Relaxed structures: Fd-3m Si(100) on Pnnm OsAs2(101)

5 cells of Si(100) on 2 of OsAs2(101), with [031] along [1-1-1]; the film is strained by +2.1% and +2.1% in the plane and −1.8% along its normal. The learned potential PET-MAD placed the film on the substrate, for up to three pairs of terminations. DFT then relaxed up to 6 Å on each side of the interface, with the rest of the substrate held and the rest of the film rigid, and the same atoms of each slab alone.

The interface (As72H10Os36Si85), relaxed in r2SCAN+rVV10:
203
Lattice="6.1967 6.2004 0 -6.1967 6.2004 0 0 0 60.48" pbc="T T F"
As 0.846 1.77 7.16
As -3.951 4.871 7.152
As 2.245 4.871 7.152
As 0.846 7.97 7.16
Os 0.082 5.747 7.646
Os -3.185 8.847 7.647
Os 3.012 8.847 7.647
Os 0.082 11.947 7.646
As -0.849 3.477 7.761
As -2.252 6.579 7.759
As 3.945 6.579 7.759
As -0.849 9.678 7.761
As 2.271 3.384 9.767
As -5.373 6.482 9.766
As 0.824 6.482 9.766
As 2.271 9.584 9.767
Os -0.011 4.184 10.199
Os -3.089 7.285 10.198
Os 3.107 7.285 10.198
Os -0.011 10.384 10.199
As -0.841 1.913 10.617
As -2.258 5.016 10.616
As 3.938 5.016 10.616
As -0.841 8.113 10.617
As 0.829 4.963 12.38
As -3.927 8.063 12.38
As 2.27 8.063 12.38
As 0.829 11.163 12.38
Os 0 2.668 12.831
Os -3.098 5.769 12.831
Os 3.098 5.769 12.831
Os 0 8.869 12.831
As -2.269 3.474 13.281
As -0.829 6.574 13.281
As 5.368 6.574 13.281
As -2.269 9.675 13.281
As 0.829 3.485 15.022
As -3.927 6.585 15.022
As 2.269 6.585 15.022
As 0.829 9.685 15.022
Os 0 1.19 15.473
Os -3.098 4.29 15.473
Os 3.098 4.29 15.473
Os 0 7.391 15.473
As -0.829 5.096 15.923
As -2.27 8.196 15.923
As 3.927 8.196 15.923
As -0.829 11.296 15.923
As 0.829 2.007 17.664
As -3.927 5.107 17.664
As 2.269 5.107 17.664
As 0.829 8.207 17.664
Os 0 5.913 18.115
Os -3.098 9.013 18.115
Os 3.098 9.013 18.115
Os 0 12.113 18.115
As -0.829 3.618 18.565
As -2.27 6.718 18.565
As 3.927 6.718 18.565
As -0.829 9.818 18.565
As 2.269 3.629 20.306
As -5.368 6.729 20.306
As 0.829 6.729 20.306
As 2.269 9.829 20.306
Os 0 4.434 20.757
Os -3.098 7.535 20.757
Os 3.098 7.535 20.757
Os 0 10.635 20.757
As -0.829 2.14 21.207
As -2.27 5.24 21.207
As 3.927 5.24 21.207
As -0.829 8.34 21.207
As 0.829 5.251 22.948
As -3.927 8.351 22.948
As 2.269 8.351 22.948
As 0.829 11.451 22.948
Os 0 2.956 23.399
Os -3.098 6.056 23.399
Os 3.098 6.056 23.399
Os 0 9.157 23.399
As -2.269 3.762 23.849
As -0.829 6.862 23.849
As 5.368 6.862 23.849
As -2.269 9.962 23.849
As 0.826 3.754 25.586
As -3.939 6.867 25.611
As 2.277 6.878 25.577
As 0.831 9.97 25.592
Os 3.109 4.532 25.996
Os 0.014 7.671 26.016
Os -0.017 1.493 26.058
Os -3.102 4.579 26.059
As -0.813 5.384 26.467
As -2.267 8.486 26.538
As -0.832 11.56 26.475
As -2.286 2.306 26.568
As 2.331 5.38 28.102
As 0.8 8.495 28.229
As 0.839 2.259 28.291
As -3.991 5.429 28.299
Os 0.099 6.216 28.602
Os 6.126 6.262 28.607
Os -3.158 3.213 28.771
Os -3.064 9.271 28.825
As -0.748 3.972 29.063
As -2.114 6.986 29.126
As 3.785 6.979 29.239
As -0.722 10.104 29.244
Si 1.807 6.021 30.535
Si 1.332 9.562 30.699
Si 0.309 0.77 30.849
Si -2.121 3.994 30.909
Si -3.68 7.962 30.857
Si 2.695 4.018 31.683
Si -2.276 6.221 31.919
Si -0.945 2.384 32.106
Si 1.481 7.681 32.099
Si 0.5 11.249 32.137
Si -1.57 10.607 33.168
Si 0.913 3.25 33.274
Si -0.403 6.922 33.269
Si 3.396 8.045 33.441
Si -3.969 5.673 33.511
Si 0.291 5.086 34.643
Si -0.993 8.774 34.613
Si -3.375 3.755 34.728
Si 4.028 6.182 34.681
Si -4.65 7.592 34.681
Si -0.319 0.699 36.009
Si -1.558 4.419 36.009
Si 2.16 5.659 36.009
Si -2.797 8.139 36.009
Si 0.921 9.379 36.009
Si -0.938 2.559 37.343
Si 2.78 3.799 37.343
Si -2.178 6.279 37.343
Si 1.54 7.519 37.343
Si 0.301 11.239 37.343
Si 0.921 3.179 38.676
Si -4.037 5.659 38.676
Si -0.319 6.899 38.676
Si 3.399 8.139 38.676
Si -1.558 10.619 38.676
Si -3.417 3.799 40.01
Si 0.301 5.039 40.01
Si 4.019 6.279 40.01
Si -4.656 7.519 40.01
Si -0.938 8.759 40.01
Si -0.319 0.699 41.343
Si -1.558 4.419 41.343
Si 2.16 5.659 41.343
Si -2.797 8.139 41.343
Si 0.921 9.379 41.343
Si -0.938 2.559 42.677
Si 2.78 3.799 42.677
Si -2.178 6.279 42.677
Si 1.54 7.519 42.677
Si 0.301 11.239 42.677
Si 0.921 3.179 44.011
Si -4.037 5.659 44.011
Si -0.319 6.899 44.011
Si 3.399 8.139 44.011
Si -1.558 10.619 44.011
Si -3.417 3.799 45.344
Si 0.301 5.039 45.344
Si 4.019 6.279 45.344
Si -4.656 7.519 45.344
Si -0.938 8.759 45.344
Si -0.319 0.699 46.678
Si -1.558 4.419 46.678
Si 2.16 5.659 46.678
Si -2.797 8.139 46.678
Si 0.921 9.379 46.678
Si -0.937 2.56 48.008
Si 2.781 3.8 48.008
Si -2.177 6.28 48.008
Si 1.541 7.521 48.008
Si 0.302 11.241 48.008
Si 0.914 3.207 49.34
Si -4.043 5.687 49.34
Si -0.325 6.927 49.34
Si 3.393 8.167 49.34
Si -1.565 10.647 49.34
Si -3.421 3.831 50.674
Si 0.297 5.071 50.674
Si 4.015 6.311 50.674
Si -4.661 7.551 50.674
Si -0.943 8.791 50.674
Si -0.224 0.433 51.943
Si -1.463 4.153 51.943
Si 2.255 5.393 51.943
Si -2.702 7.873 51.943
Si 1.016 9.113 51.943
H -0.999 2.766 52.198
H 2.719 4.006 52.198
H -2.239 6.486 52.198
H 1.479 7.726 52.198
H 0.24 11.446 52.198
H -0.414 1.004 53.301
H -1.654 4.725 53.301
H 2.064 5.965 53.301
H -2.893 8.445 53.301
H 0.825 9.685 53.301

The strained slab of Fd-3m Si(100) alone (H10Si85), relaxed in r2SCAN+rVV10:
95
Lattice="6.1967 6.2004 0 -6.1967 6.2004 0 0 0 35.84" pbc="T T F"
Si -2.373 4.186 6.62
Si 2.763 5.942 6.652
Si 0.178 9.132 6.697
Si 4.866 6.644 7.226
Si -1.946 8.414 7.18
Si -1.042 2.691 7.848
Si 2.807 3.93 7.91
Si -2.122 6.176 7.882
Si 1.469 7.53 7.871
Si 0.157 11.147 7.926
Si 0.893 3.184 9.166
Si -4.109 5.67 9.167
Si -0.304 6.812 9.285
Si 3.269 8.234 9.261
Si -1.612 10.612 9.412
Si -4.709 7.53 10.543
Si -3.491 3.876 10.608
Si 0.27 4.97 10.614
Si 3.933 6.346 10.614
Si -0.96 8.691 10.626
Si -0.373 0.703 11.94
Si -1.612 4.423 11.94
Si 2.106 5.663 11.94
Si -2.852 8.143 11.94
Si 0.867 9.383 11.94
Si -0.993 2.563 13.274
Si 2.726 3.803 13.274
Si -2.232 6.283 13.274
Si 1.486 7.523 13.274
Si 0.247 11.243 13.274
Si 0.867 3.183 14.607
Si -4.091 5.663 14.607
Si -0.373 6.903 14.607
Si 3.345 8.143 14.607
Si -1.612 10.623 14.607
Si -3.471 3.803 15.941
Si 0.247 5.043 15.941
Si 3.965 6.283 15.941
Si -4.711 7.523 15.941
Si -0.993 8.763 15.941
Si -0.373 0.703 17.275
Si -1.612 4.423 17.275
Si 2.106 5.663 17.275
Si -2.852 8.143 17.275
Si 0.867 9.383 17.275
Si -0.993 2.563 18.608
Si 2.726 3.803 18.608
Si -2.232 6.283 18.608
Si 1.486 7.523 18.608
Si 0.247 11.243 18.608
Si 0.867 3.183 19.942
Si -4.091 5.663 19.942
Si -0.373 6.903 19.942
Si 3.345 8.143 19.942
Si -1.612 10.623 19.942
Si -3.471 3.803 21.276
Si 0.247 5.043 21.276
Si 3.965 6.283 21.276
Si -4.711 7.523 21.276
Si -0.993 8.763 21.276
Si -0.373 0.703 22.609
Si -1.612 4.423 22.609
Si 2.106 5.663 22.609
Si -2.852 8.143 22.609
Si 0.867 9.383 22.609
Si -0.992 2.564 23.939
Si 2.726 3.804 23.939
Si -2.231 6.284 23.939
Si 1.487 7.524 23.939
Si 0.248 11.245 23.939
Si 0.86 3.21 25.271
Si -4.097 5.691 25.271
Si -0.379 6.931 25.271
Si 3.339 8.171 25.271
Si -1.619 10.651 25.271
Si -3.475 3.834 26.605
Si 0.242 5.074 26.605
Si 3.961 6.315 26.605
Si -4.715 7.555 26.605
Si -0.997 8.795 26.605
Si -0.278 0.437 27.875
Si -1.517 4.157 27.875
Si 2.201 5.397 27.875
Si -2.756 7.877 27.875
Si 0.961 9.117 27.875
H -1.054 2.77 28.129
H 2.664 4.01 28.129
H -2.293 6.49 28.129
H 1.425 7.73 28.129
H 0.186 11.45 28.129
H -0.468 1.008 29.232
H -1.708 4.728 29.232
H 2.01 5.968 29.232
H -2.947 8.449 29.232
H 0.771 9.689 29.232
